Relaxed structures: P63/mmc Co(0001) on R-3m CdCN2(01-12)

11 cells of Co(0001) on 3 of CdCN2(01-12), with [5-4-10] along [20-2-1]; the film is strained by −0.9% and −2.7% in the plane and +2.0% along its normal. The learned potential PET-MAD placed the film on the substrate, for up to three pairs of terminations. DFT then relaxed up to 6 Å on each side of the interface, with the rest of the substrate held and the rest of the film rigid, and the same atoms of each slab alone.

The interface (C21Cd21Co66N42), relaxed in r2SCAN+rVV10:
150
Lattice="3.5329 5.2726 0 -7.0657 5.2726 0 0 0 43.2" pbc="T T F"
N -1.763 1.879 6.664
N -5.296 7.151 6.664
N -1.763 7.151 6.664
C -5.296 5.977 6.976
C -1.764 5.977 6.976
C 1.769 5.977 6.976
Cd -3.53 3.27 7.063
Cd 0.003 3.27 7.063
Cd -3.53 8.543 7.063
N -5.297 4.783 7.313
N -1.764 4.783 7.313
N 1.769 4.783 7.313
N -3.534 3.132 9.415
N -0.001 3.132 9.415
N -3.534 8.405 9.415
C 0 1.978 9.823
Cd -5.3 4.621 9.752
Cd -1.767 4.621 9.752
Cd 1.765 4.621 9.752
C -3.533 7.251 9.823
C 0 7.251 9.823
N 0.001 0.822 10.23
N -3.532 6.094 10.23
N 0.001 6.095 10.23
N -5.299 4.309 12.112
N -1.766 4.309 12.112
N 1.766 4.309 12.112
Cd 0 0.538 12.588
C -1.766 3.175 12.588
C 1.766 3.174 12.588
Cd -3.533 5.811 12.588
Cd 0 5.811 12.588
C -1.766 8.447 12.588
N -1.766 2.04 13.064
N -5.299 7.313 13.064
N -1.766 7.313 13.064
N 0 0.22 14.934
N -3.533 5.492 14.934
N 0 5.492 14.934
Cd -1.766 1.722 15.41
C -3.533 4.358 15.41
C 0 4.358 15.41
Cd -5.299 6.994 15.41
Cd -1.766 6.994 15.41
C -3.533 9.631 15.41
N -3.533 3.224 15.886
N 0 3.224 15.886
N -3.533 8.496 15.886
N -1.766 1.403 17.755
N -5.299 6.676 17.755
N -1.766 6.676 17.755
Cd -3.533 2.905 18.231
Cd 0 2.905 18.231
C -5.299 5.542 18.231
C -1.766 5.542 18.231
C 1.766 5.542 18.231
Cd -3.533 8.178 18.231
N -5.299 4.408 18.707
N -1.766 4.407 18.707
N 1.766 4.407 18.707
N 0.016 2.562 20.54
N -0.018 7.823 20.544
N -3.527 7.894 20.55
Cd -5.302 4.135 21.004
Cd -1.766 4.093 20.977
Cd 1.777 4.146 21.003
C -3.529 6.761 21.026
C 0.011 1.494 21.141
C 0 6.716 21.075
N -3.533 5.627 21.498
N 0.018 5.604 21.604
N 0.008 0.411 21.733
N -1.749 3.567 23.159
N 1.758 3.675 23.205
N -1.695 9.041 23.249
C -1.736 7.887 23.672
Cd -3.498 5.209 23.857
C -5.078 7.967 23.883
C -2.092 2.722 23.965
Cd -0.066 5.007 23.953
Cd -3.461 10.444 24.01
N -1.781 6.76 24.144
N -4.824 7.028 24.652
N -2.447 1.984 24.89
Co 0.547 5.994 26.332
Co -5.955 6.474 26.251
Co -1.796 6.928 26.265
Co -1.088 2.16 26.42
Co -3.338 3.143 26.373
Co -4.037 7.913 26.413
Co 0.797 3.638 26.521
Co -1.403 4.582 26.515
Co 2.783 5.007 26.518
Co -3.67 5.476 26.543
Co -2.074 9.343 26.452
Co -0.381 7.081 28.299
Co 0.286 2.281 28.393
Co -1.973 3.256 28.39
Co 2.224 3.728 28.436
Co -4.212 4.191 28.431
Co -0.027 4.706 28.43
Co -6.446 5.191 28.395
Co -2.286 5.679 28.408
Co 1.872 6.141 28.386
Co -4.56 6.624 28.378
Co -2.605 8.035 28.353
Co -1.095 2.165 30.459
Co -3.352 3.115 30.456
Co 0.823 3.599 30.469
Co -1.43 4.555 30.461
Co 2.747 5.041 30.463
Co -3.674 5.514 30.462
Co 0.501 6.001 30.467
Co -5.916 6.474 30.481
Co -1.738 6.958 30.461
Co -3.984 7.908 30.464
Co -2.075 9.352 30.459
Co 0.287 2.309 32.449
Co -1.961 3.267 32.449
Co 2.214 3.747 32.449
Co -4.209 4.226 32.449
Co -0.034 4.705 32.449
Co -6.457 5.185 32.449
Co -2.282 5.664 32.449
Co 1.893 6.143 32.449
Co -4.53 6.623 32.449
Co -0.355 7.102 32.449
Co -2.603 8.06 32.449
Co -1.105 2.149 34.49
Co -3.353 3.107 34.49
Co 0.823 3.587 34.49
Co -1.426 4.545 34.49
Co 2.75 5.025 34.49
Co -3.674 5.504 34.49
Co 0.501 5.983 34.49
Co -5.922 6.463 34.49
Co -1.747 6.942 34.49
Co -3.995 7.901 34.49
Co -2.068 9.339 34.49
Co 0.287 2.309 36.531
Co -1.961 3.267 36.531
Co 2.214 3.747 36.531
Co -4.209 4.226 36.531
Co -0.034 4.705 36.531
Co -6.457 5.185 36.531
Co -2.282 5.664 36.531
Co 1.893 6.143 36.531
Co -4.53 6.623 36.531
Co -0.355 7.102 36.531
Co -2.603 8.06 36.531

The strained slab of P63/mmc Co(0001) alone (Co66), relaxed in r2SCAN+rVV10:
66
Lattice="3.5329 5.2726 0 -7.0657 5.2726 0 0 0 24" pbc="T T F"
Co -1.098 2.154 7.002
Co -3.346 3.113 7.002
Co 0.83 3.592 7.002
Co -1.419 4.551 7.002
Co 2.756 5.03 7.002
Co -3.667 5.509 7.002
Co 0.508 5.989 7.002
Co -5.915 6.468 7.002
Co -1.74 6.947 7.002
Co -3.988 7.906 7.002
Co -2.061 9.344 7.002
Co 0.297 2.301 8.95
Co -1.951 3.26 8.95
Co 2.224 3.739 8.95
Co -4.199 4.218 8.95
Co -0.024 4.698 8.95
Co -6.447 5.177 8.95
Co -2.272 5.656 8.95
Co 1.903 6.136 8.95
Co -4.52 6.615 8.95
Co -0.345 7.094 8.95
Co -2.593 8.053 8.95
Co -1.095 2.158 11.031
Co -3.343 3.116 11.031
Co 0.833 3.596 11.031
Co -1.416 4.554 11.031
Co 2.76 5.034 11.031
Co -3.664 5.513 11.031
Co 0.511 5.992 11.031
Co -5.912 6.472 11.031
Co -1.737 6.951 11.031
Co -3.985 7.91 11.031
Co -2.058 9.348 11.031
Co 0.296 2.308 13.02
Co -1.952 3.267 13.02
Co 2.223 3.746 13.02
Co -4.2 4.226 13.02
Co -0.025 4.705 13.02
Co -6.449 5.184 13.02
Co -2.273 5.664 13.02
Co 1.902 6.143 13.02
Co -4.522 6.622 13.02
Co -0.346 7.102 13.02
Co -2.595 8.06 13.02
Co -1.096 2.149 15.061
Co -3.344 3.107 15.061
Co 0.831 3.587 15.061
Co -1.417 4.545 15.061
Co 2.758 5.025 15.061
Co -3.665 5.504 15.061
Co 0.51 5.983 15.061
Co -5.913 6.463 15.061
Co -1.738 6.942 15.061
Co -3.986 7.901 15.061
Co -2.059 9.339 15.061
Co 0.296 2.308 17.102
Co -1.952 3.267 17.102
Co 2.223 3.746 17.102
Co -4.2 4.226 17.102
Co -0.025 4.705 17.102
Co -6.449 5.184 17.102
Co -2.273 5.664 17.102
Co 1.902 6.143 17.102
Co -4.522 6.622 17.102
Co -0.346 7.102 17.102
Co -2.595 8.06 17.102
